Relaxed structures from a DFT study of an O vacancy near the interface of amorphous HfO2 on monolayer MoS2

They can include metastable forms and reference structures, such as a clean host or a free molecule. Learned potentials proposed many of the starting structures, and made any amorphous part.

A periodic cell (H16Hf92Mo32O191S64, charge +1, net moment 1 μB), relaxed in HSE06+D3(BJ):
395
Lattice="12.6898 10.9897 0 -12.6898 10.9897 0 0 0 19.6023" pbc="T T T"
S -5.055 6.88 1.529
S -1.862 6.867 1.521
S 1.309 6.875 1.54
S 7.634 6.882 1.526
S -9.793 9.639 1.541
S -0.265 9.64 1.521
S 2.897 9.643 1.547
S 9.232 9.655 1.547
S -5.055 12.375 1.538
S 7.634 12.378 1.543
S -6.642 15.117 1.542
S -3.446 15.108 1.546
S 6.046 15.118 1.548
S -1.864 17.857 1.516
S 1.31 17.862 1.537
S -0.268 20.63 1.518
S 1.299 1.383 1.554
S -3.447 4.122 1.551
S -0.276 4.123 1.551
S 2.88 4.126 1.571
S 4.452 6.895 1.567
S -6.641 9.637 1.56
S 6.046 9.642 1.565
S -3.456 9.652 1.554
S -8.229 12.378 1.554
S -1.86 12.383 1.569
S 1.304 12.373 1.562
S 4.459 12.379 1.562
S 10.827 12.386 1.572
S -0.273 15.109 1.551
S 2.88 15.113 1.577
S 4.453 17.882 1.57
Mo -1.851 8.706 3.046
Mo -1.855 19.696 3.042
Mo -0.281 0.46 3.091
Mo -1.865 3.229 3.102
Mo 1.298 3.209 3.104
Mo -6.633 5.967 3.078
Mo -3.463 5.968 3.062
Mo -0.278 5.963 3.074
Mo 2.885 5.963 3.095
Mo 6.056 5.966 3.073
Mo -8.218 8.72 3.094
Mo -5.053 8.708 3.069
Mo 1.309 8.709 3.068
Mo 4.471 8.719 3.098
Mo 7.636 8.709 3.068
Mo -0.279 11.448 3.092
Mo -9.811 11.46 3.094
Mo -6.636 11.463 3.09
Mo -3.469 11.471 3.083
Mo 2.881 11.461 3.105
Mo 6.052 11.465 3.096
Mo 9.222 11.472 3.086
Mo -8.218 14.206 3.094
Mo -5.048 14.209 3.071
Mo -1.864 14.217 3.099
Mo 1.299 14.2 3.111
Mo 4.472 14.207 3.102
Mo 7.641 14.211 3.076
Mo -3.464 16.956 3.056
Mo -0.279 16.952 3.07
Mo 2.884 16.952 3.096
Mo 1.307 19.697 3.064
S 1.286 1.37 4.626
S 2.895 4.131 4.64
S -3.467 4.151 4.618
S -0.28 4.15 4.632
S -5.042 6.885 4.605
S -1.88 6.883 4.586
S 1.303 6.883 4.619
S 4.481 6.879 4.624
S 7.647 6.883 4.6
S -9.813 9.621 4.621
S -6.623 9.627 4.629
S -3.448 9.601 4.566
S -0.273 9.599 4.591
S 2.879 9.62 4.63
S 6.067 9.626 4.633
S 9.24 9.6 4.567
S -8.223 12.374 4.631
S -5.055 12.387 4.621
S -1.887 12.37 4.625
S 1.286 12.359 4.636
S 4.47 12.376 4.641
S 7.635 12.388 4.625
S 10.806 12.375 4.632
S -6.623 15.131 4.613
S -3.467 15.139 4.613
S -0.283 15.144 4.63
S 2.894 15.126 4.645
S 6.067 15.133 4.619
S -1.883 17.87 4.578
S 1.301 17.873 4.616
S 4.48 17.872 4.625
S -0.276 20.588 4.587
H -3.61 10.07 6.679
H 9.033 10.116 6.674
H -1.379 7.414 6.933
H -1.387 18.384 6.89
H -3.691 14.374 7.116
H -3.7 3.437 7.155
O 2.484 13.067 7.244
O -0.797 10.653 7.258
O 11.946 10.741 7.269
O -10.416 12.801 7.339
O -0.654 13.56 7.343
O -0.532 18.496 7.316
O -0.524 7.503 7.363
O -3.539 10.751 7.353
O 9.18 10.775 7.357
H -6.383 16.418 7.434
H 6.277 16.406 7.403
O -0.617 2.581 7.536
O -5.953 6.262 7.52
Hf -1.974 12.166 7.532
O 6.694 6.305 7.561
Hf 10.709 12.215 7.559
O 1.571 15.762 7.629
O 3.612 17.568 7.624
O 1.6 4.686 7.673
O 3.599 6.629 7.653
O -8.307 9.695 7.743
O 4.296 9.828 7.827
O -7.382 14.843 7.811
O 5.323 14.873 7.809
O -10.746 9.781 7.93
O -3.767 13.782 7.878
O 8.937 13.831 7.916
O 1.899 9.799 7.967
O -7.439 12.015 8.126
Hf -9.427 11.413 8.22
Hf 3.614 4.764 8.321
Hf 3.083 11.538 8.326
O 5.167 12.105 8.268
Hf 1.006 13.859 8.346
Hf 3.575 15.685 8.294
O -1.683 16.025 8.343
Hf -0.027 20.283 8.321
O -1.668 5.017 8.369
Hf -0.032 9.289 8.405
Hf 1.062 2.87 8.483
O -5.07 8.904 8.492
O 7.554 9.001 8.483
Hf 0.098 5.829 8.597
Hf -9.433 8.19 8.595
Hf 3.238 8.258 8.633
Hf -6.059 13.578 8.622
Hf 0.099 16.833 8.584
Hf 6.585 13.594 8.671
Hf -6.641 10.135 8.777
Hf 5.97 10.24 8.846
O 1.285 7.531 9.069
O 1.272 18.557 9.058
O -5.179 11.616 9.237
O 7.494 11.675 9.246
Hf -5.483 6.954 9.255
Hf 7.197 7.072 9.254
O 1.051 12.116 9.3
O -3.559 6.439 9.442
O -1.956 8.835 9.417
Hf -3.559 10.034 9.411
Hf 9.105 10.065 9.403
O -2.222 11.7 9.433
O 10.45 11.722 9.445
O -3.598 17.434 9.436
O -1.969 19.841 9.37
O -7.374 8.047 9.539
O -5.196 15.357 9.538
O 2.953 3.201 9.594
Hf -3.072 4.418 9.633
O 5.29 8.103 9.564
O 2.946 14.197 9.61
Hf -3.069 15.411 9.607
O 7.478 15.442 9.579
O 0.526 15.261 9.881
O 0.571 4.284 9.959
O 3.709 5.538 10.199
O -9.679 11.248 10.202
O 3.711 16.533 10.175
O 0.418 20.851 10.237
O 3.169 11.176 10.326
O 0.446 9.722 10.356
O -0.483 6.557 10.466
O -6.737 13.504 10.466
O 5.957 13.549 10.533
O -0.453 17.581 10.479
O -1.58 3.215 10.622
O -1.599 14.199 10.596
O -9.627 8.348 10.706
O 3.057 8.3 10.748
O -6.992 10.595 10.667
O 8.465 8.556 10.845
O 5.79 10.581 10.781
O -4.213 8.544 10.875
Hf -2.458 18.357 10.922
Hf -2.459 7.36 10.958
O -4.151 13.609 11
O 8.548 13.657 11.006
O -6.21 6.231 11.118
O 6.477 6.207 11.053
Hf 0.844 19.078 11.147
Hf 0.879 7.966 11.189
Hf 1.173 11.52 11.193
Hf -11.576 11.569 11.218
Hf 4.621 7.005 11.294
O -3.805 10.926 11.311
O 8.869 10.944 11.314
Hf -2.382 12.558 11.313
Hf 10.287 12.578 11.328
Hf 4.609 17.983 11.28
O -2.43 5.358 11.402
Hf -5.592 12.027 11.375
Hf 7.096 12.059 11.435
O -2.415 16.359 11.357
Hf 2.952 4.005 11.486
Hf 2.989 14.959 11.489
Hf -5.848 15.123 11.532
Hf 6.856 15.161 11.586
Hf -0.475 15.683 11.646
Hf -0.494 4.699 11.69
Hf -8.69 10.219 11.755
Hf 4.042 10.218 11.871
O 1.516 5.422 11.999
O 1.535 16.331 11.988
O 1.788 2.311 12.1
O -1.032 8.274 12.138
O 1.819 13.28 12.113
O -1.044 19.333 12.103
O -0.658 0.776 12.199
O -0.637 11.765 12.187
O -7.793 15.195 12.291
O 4.917 15.227 12.321
O -10.686 10.246 12.405
O 5.217 8.611 12.491
O -7.531 8.651 12.455
O 2.079 10.247 12.489
Hf -4.387 9.313 12.77
Hf 8.276 9.31 12.762
O -3.384 7.413 13.015
O 1.538 7.888 13.038
O -8.191 11.604 12.989
O 4.573 11.645 13.043
O -5.826 13.392 13
O -4.504 15.66 13.006
O -3.385 18.4 12.973
O 1.528 18.873 12.976
O -4.486 4.695 13.059
O 3.781 6.531 13.127
O -5.608 10.845 13.102
O 6.893 13.425 13.051
O 3.779 17.544 13.128
O 7.142 10.882 13.181
O -2.87 12.685 13.288
O 9.816 12.705 13.307
O -0.368 3.583 13.396
O -0.372 14.571 13.363
O 9.959 9.847 13.533
O -2.707 9.851 13.536
O -0.495 17.152 13.606
O 2.798 4.026 13.691
O -0.484 6.154 13.664
O 2.826 15.003 13.706
Hf 1.806 6.085 14.001
Hf 1.811 17.064 13.963
Hf -1.618 18.949 14.047
Hf -1.607 7.965 14.072
Hf -1.478 11.371 14.132
Hf 11.179 11.361 14.15
Hf 1.345 13.596 14.144
Hf 1.332 2.607 14.162
O -6.651 5.994 14.209
O 6.041 5.964 14.181
Hf 5.039 7.747 14.336
Hf -7.651 7.787 14.306
Hf -4.143 14.003 14.26
Hf 8.557 14.031 14.31
Hf 4.66 4.482 14.441
Hf -4.613 6.313 14.417
O -5.494 8.338 14.375
O 7.202 8.318 14.375
Hf 1.624 9.462 14.391
Hf -6.806 11.885 14.381
Hf -4.615 17.279 14.374
Hf 1.608 20.44 14.357
O -0.407 9.616 14.53
Hf 5.926 11.899 14.457
Hf 4.67 15.483 14.471
O -0.423 20.596 14.524
O -10.978 11.525 14.639
O 1.724 11.535 14.674
O -9.139 9.107 14.82
O 3.578 9.102 14.84
O -7.893 13.49 15.112
Hf -1.106 15.776 15.139
O -2.675 17.173 15.11
Hf -1.1 4.798 15.205
O -2.663 6.196 15.16
O 4.822 13.508 15.158
O 0.962 4.565 15.335
O -0.223 12.762 15.342
O 0.953 15.561 15.297
O 1.353 18.538 15.331
O -0.227 1.752 15.356
O 1.349 7.548 15.377
O -2.493 14.273 15.431
O -2.478 3.286 15.475
O -4.858 4.563 15.529
O 3.465 5.859 15.464
O -5.167 12.765 15.49
O -4.862 15.526 15.483
O 3.439 16.83 15.47
O -6.976 10.314 15.611
O 7.546 12.797 15.553
O 5.732 10.315 15.665
O -2.479 11.543 15.803
O 10.199 11.535 15.821
O -2.675 8.718 15.88
O 9.97 8.717 15.869
O 2.272 2.583 16.103
O 2.278 13.588 16.109
O -7.454 7.832 16.34
O 5.271 7.819 16.359
O -0.689 17.544 16.378
O -0.668 6.516 16.471
O 7.873 6.942 16.456
O -4.829 6.982 16.489
Hf -5.636 8.93 16.562
Hf 7.092 8.911 16.581
O -11.046 9.673 16.611
O 1.673 9.683 16.645
O -7.387 15.5 16.574
O 5.302 15.529 16.605
Hf -11.403 11.703 16.702
Hf 1.302 11.719 16.717
Hf -8.804 9.51 16.827
Hf 3.917 9.518 16.847
Hf -1.447 13.089 17.022
Hf -1.442 2.084 17.051
Hf -2.469 7.137 17.134
O -4.589 10.518 17.137
Hf -8.437 13.43 17.078
Hf 4.248 13.453 17.109
O -0.843 15.084 17.125
Hf -2.498 18.103 17.092
O -0.825 4.067 17.175
O 8.097 10.536 17.168
Hf 0.83 18.718 17.214
Hf 1.249 3.975 17.302
Hf -5.47 5.102 17.345
Hf 0.863 7.727 17.259
Hf -2.393 10.201 17.345
O -9.344 11.516 17.28
O 3.36 11.53 17.301
Hf 1.234 14.984 17.273
Hf -5.467 16.062 17.305
Hf 3.824 5.981 17.443
Hf 10.274 10.185 17.353
O -0.593 11.133 17.406
O 12.084 11.111 17.413
Hf 3.808 16.986 17.44
Hf -4.923 12.538 17.461
Hf 7.763 12.558 17.523
O 3.088 7.912 17.793
O 1.632 16.922 17.828
O 3.059 18.912 17.785
O 1.674 5.912 17.854
O -1.009 8.474 17.936
O -6.866 12.545 17.892
O 5.818 12.573 17.931
O -1.057 19.439 17.923
O 0.575 2.197 18.01
O 3.279 3.982 18.03
O 0.556 13.221 18
O 3.256 15.003 18.038
O -7.048 9.499 18.109
O 5.672 9.456 18.137
O -4.852 14.419 18.097
O 7.832 14.446 18.142
O -3.502 5.679 18.228
O 8.992 8.514 18.244
O -2.933 12.268 18.17
O 9.761 12.271 18.198
O -3.508 16.648 18.209
O -3.623 8.55 18.286
H -6.877 10.388 18.448
O -7.016 6.114 18.514
O 5.69 6.07 18.507
H 5.858 10.325 18.512
H -3.136 4.893 18.638
H -3.137 15.865 18.622
H 5.857 6.832 19.065
H -6.858 6.879 19.07
H -3.701 8.441 19.234
H 8.877 8.377 19.185
